Relaxed structures from a DFT study of an adlayer of Cp on Al/Sc-terminated Al3Sc(111)

They can include metastable forms and reference structures, such as a clean host or a free molecule. Learned potentials proposed many of the starting structures, and made any amorphous part.

A slab (84 Al, 40 C, 40 H and 28 Sc atoms), relaxed in rev-vdW-DF2 with the first 56 atoms held:
192
Lattice="15.3199 0 0 -7.66 13.2674 0 0 0 25" pbc="T T F"
Sc 0 0 6
Al 7.66 0 6
Al 2.736 0.948 6
Al 10.396 0.948 6
Sc 5.471 1.895 6
Al 13.131 1.895 6
Al 0.547 2.843 6
Al 8.207 2.843 6
Al 3.283 3.791 6
Sc 10.943 3.791 6
Al -1.641 4.738 6
Al 6.019 4.738 6
Sc 1.094 5.686 6
Al 8.754 5.686 6
Al -3.83 6.634 6
Al 3.83 6.634 6
Al -1.094 7.581 6
Sc 6.566 7.581 6
Al 1.641 8.529 6
Al 9.301 8.529 6
Sc -3.283 9.477 6
Al 4.377 9.477 6
Al -0.547 10.424 6
Al 7.113 10.424 6
Al -5.471 11.372 6
Sc 2.189 11.372 6
Al -2.736 12.32 6
Al 4.924 12.32 6
Al 6.019 0.316 8.364
Al 13.678 0.316 8.364
Al 1.094 1.264 8.364
Sc 8.754 1.264 8.364
Al 3.83 2.211 8.364
Al 11.49 2.211 8.364
Sc -1.094 3.159 8.364
Al 6.566 3.159 8.364
Al 1.641 4.107 8.364
Al 9.301 4.107 8.364
Sc 4.377 5.054 8.364
Al 12.037 5.054 8.364
Al -0.547 6.002 8.364
Al 7.113 6.002 8.364
Al 2.189 6.95 8.364
Sc 9.848 6.95 8.364
Al -2.736 7.897 8.364
Al 4.924 7.897 8.364
Sc 0 8.845 8.364
Al 7.66 8.845 8.364
Al -4.924 9.793 8.364
Al 2.736 9.793 8.364
Al -2.189 10.74 8.364
Sc 5.471 10.74 8.364
Al 0.547 11.688 8.364
Al 8.207 11.688 8.364
Sc -4.377 12.636 8.364
Al 3.283 12.636 8.364
Sc 12.004 0.593 10.746
Sc 2.167 2.547 10.719
Sc 7.67 4.441 10.68
Sc -2.219 6.317 10.73
Sc 8.794 10.153 10.674
Sc -1.084 11.974 10.676
Al 4.401 0.67 10.759
Al -0.572 1.559 10.794
Al 7.077 1.572 10.791
Al 9.818 2.565 10.796
Al 12.539 3.475 10.773
Al -0.018 4.433 10.768
Al 10.355 5.389 10.832
Al 0.567 7.239 10.766
Al 8.2 7.316 10.76
Sc 3.309 8.161 10.777
Al -4.389 8.257 10.795
Al 6.064 9.147 10.752
Al -1.648 9.16 10.784
Al 1.157 10.098 10.765
Al 3.858 10.997 10.824
Al -3.799 11.071 10.812
Al 6.622 11.999 10.762
Al 1.612 12.933 10.81
Al -5.997 12.985 10.825
Al 4.963 3.461 10.863
Al 2.762 5.346 10.875
Al 5.526 6.325 10.941
Al 10.238 1.021 13.025
Al 13.076 1.949 13.041
Al 0.427 2.884 13.012
Al -1.056 7.624 12.988
Al -0.411 10.405 12.989
Al 5.071 12.181 13
Al 7.572 0.061 13.141
Al 2.915 1 13.1
Al 8.001 2.79 13.082
Al -1.695 4.667 13.088
Al 8.534 5.904 13.068
Al 11.369 6.72 13.058
Al 1.578 8.508 13.066
Al 9.236 8.541 13.145
Al 4.64 9.323 13.056
Al 7.134 10.324 13.118
Al -5.392 11.434 13.062
Al -2.716 12.499 13.063
Al 3.427 3.722 13.164
Al 6.052 4.777 13.297
Sc 1.01 5.618 13.406
Sc 0.038 0.049 13.499
Sc 10.83 3.839 13.498
Al 3.809 6.58 13.461
Sc -3.191 9.524 13.526
Sc 2.292 11.418 13.474
Sc 5.506 1.852 14.426
Sc 6.731 7.723 14.721
H 0.455 6.913 15.152
H 2.107 4.76 15.288
H 4.503 7.708 15.416
H -0.971 11.058 15.419
C -1.836 10.4 15.484
C 3.808 11.691 15.466
H 4.889 11.776 15.485
C 2.871 12.759 15.549
H 10.79 0.544 15.594
C 1.085 1.003 15.589
C -0.245 1.506 15.55
H 1.983 1.617 15.6
H -0.52 2.557 15.577
C 9.475 4.215 15.585
H 8.409 4.438 15.567
C 10.533 5.164 15.608
H 10.403 6.239 15.603
C 3.796 6.856 15.592
C -1.805 8.983 15.618
C 14.191 0.409 15.708
C 10.055 2.928 15.732
C 1.108 4.837 15.748
C 0.224 5.967 15.67
H -0.906 8.376 15.655
C 3.1 10.475 15.653
C -3.18 10.826 15.677
H -3.516 11.855 15.73
H 13.116 0.477 15.83
H 9.493 2.006 15.824
C 11.461 3.083 15.835
C 11.76 4.467 15.753
H 3.56 9.5 15.76
C 1.587 12.195 15.79
C -6.644 12.863 15.784
H -2.574 4.908 15.885
H 5.186 5.106 15.895
C -3.124 8.54 15.876
C -3.973 9.677 15.91
H 8.395 10.101 15.926
C 1.734 10.788 15.862
H -5.8 12.195 15.939
C 7.31 12.501 15.858
H 12.187 2.301 16.038
H 0.67 12.754 15.955
H -3.406 7.515 16.101
H 0.947 10.077 16.1
H 6.924 11.514 16.069
H -5.022 9.683 16.171
C 4.383 5.71 16.305
H 9.482 7.678 16.286
H 2.107 8.199 16.342
C 7.884 9.227 16.315
C 2.767 7.358 16.527
C 8.452 7.942 16.489
H 3.596 0.436 16.56
C 5.832 0.527 16.56
C 4.506 1.028 16.553
C 6.714 1.631 16.629
C 4.567 2.443 16.618
H 3.721 3.123 16.64
H -1.544 12.748 16.578
H 7.795 1.583 16.705
C 5.938 2.814 16.669
H 6.336 3.819 16.771
C -0.671 5.889 16.764
C 6.535 9.168 16.757
H 5.817 9.984 16.794
C 0.743 4.099 16.892
H -1.442 6.613 17.017
C 7.457 7.086 17.028
C 6.284 7.856 17.217
H 1.238 3.202 17.256
H 7.589 6.041 17.301
C -0.353 4.736 17.505
C 3.758 5.553 17.513
C 2.763 6.586 17.656
H 5.353 7.508 17.654
H 3.96 4.776 18.25
H -0.885 4.381 18.386
H 2.079 6.692 18.497

A slab (84 Al and 28 Sc atoms), relaxed in rev-vdW-DF2 with the first 56 atoms held:
112
Lattice="15.3199 0 0 -7.66 13.2674 0 0 0 25" pbc="T T F"
Sc 0 0 6
Al 7.66 0 6
Al 2.736 0.948 6
Al 10.396 0.948 6
Sc 5.471 1.895 6
Al 13.131 1.895 6
Al 0.547 2.843 6
Al 8.207 2.843 6
Al 3.283 3.791 6
Sc 10.943 3.791 6
Al -1.641 4.738 6
Al 6.019 4.738 6
Sc 1.094 5.686 6
Al 8.754 5.686 6
Al -3.83 6.634 6
Al 3.83 6.634 6
Al -1.094 7.581 6
Sc 6.566 7.581 6
Al 1.641 8.529 6
Al 9.301 8.529 6
Sc -3.283 9.477 6
Al 4.377 9.477 6
Al -0.547 10.424 6
Al 7.113 10.424 6
Al -5.471 11.372 6
Sc 2.189 11.372 6
Al -2.736 12.32 6
Al 4.924 12.32 6
Al 6.019 0.316 8.364
Al 13.678 0.316 8.364
Al 1.094 1.264 8.364
Sc 8.754 1.264 8.364
Al 3.83 2.211 8.364
Al 11.49 2.211 8.364
Sc -1.094 3.159 8.364
Al 6.566 3.159 8.364
Al 1.641 4.107 8.364
Al 9.301 4.107 8.364
Sc 4.377 5.054 8.364
Al 12.037 5.054 8.364
Al -0.547 6.002 8.364
Al 7.113 6.002 8.364
Al 2.189 6.95 8.364
Sc 9.848 6.95 8.364
Al -2.736 7.897 8.364
Al 4.924 7.897 8.364
Sc 0 8.845 8.364
Al 7.66 8.845 8.364
Al -4.924 9.793 8.364
Al 2.736 9.793 8.364
Al -2.189 10.74 8.364
Sc 5.471 10.74 8.364
Al 0.547 11.688 8.364
Al 8.207 11.688 8.364
Sc -4.377 12.636 8.364
Al 3.283 12.636 8.364
Sc 12.039 0.634 10.726
Sc 2.191 2.53 10.726
Sc 7.662 4.425 10.726
Sc -2.187 6.32 10.726
Sc 3.285 8.216 10.726
Sc 8.756 10.111 10.726
Sc -1.092 12.006 10.726
Al 4.359 0.611 10.78
Al -0.555 1.609 10.777
Al 7.148 1.576 10.781
Al 9.83 2.506 10.781
Al 4.917 3.504 10.777
Al 12.619 3.471 10.781
Al -0.019 4.402 10.781
Al 2.771 5.367 10.781
Al 10.388 5.399 10.777
Al 5.453 6.297 10.781
Al 0.54 7.295 10.777
Al 8.242 7.262 10.781
Al -4.396 8.193 10.781
Al -1.606 9.157 10.781
Al 6.011 9.19 10.777
Al 1.076 10.088 10.781
Al -3.837 11.085 10.777
Al 3.865 11.053 10.781
Al 6.547 11.983 10.78
Al -5.983 12.948 10.781
Al 1.634 12.98 10.777
Sc 0.002 0.003 13.069
Sc 5.474 1.899 13.069
Sc 10.945 3.794 13.069
Sc 1.097 5.689 13.069
Sc 6.568 7.585 13.069
Sc -3.28 9.48 13.069
Sc 2.191 11.375 13.069
Al 7.677 0.023 13.257
Al 2.744 0.93 13.255
Al 10.378 0.956 13.255
Al 13.148 1.918 13.257
Al 8.215 2.825 13.256
Al 0.529 2.851 13.255
Al 3.299 3.814 13.257
Al -1.633 4.721 13.255
Al 6 4.747 13.255
Al 8.771 5.709 13.256
Al 3.838 6.616 13.255
Al 11.472 6.642 13.255
Al -1.078 7.604 13.257
Al 1.624 8.537 13.255
Al 9.309 8.511 13.255
Al 4.394 9.5 13.257
Al -0.539 10.406 13.255
Al 7.095 10.432 13.255
Al -5.455 11.395 13.256
Al -2.754 12.328 13.255
Al 4.932 12.302 13.255
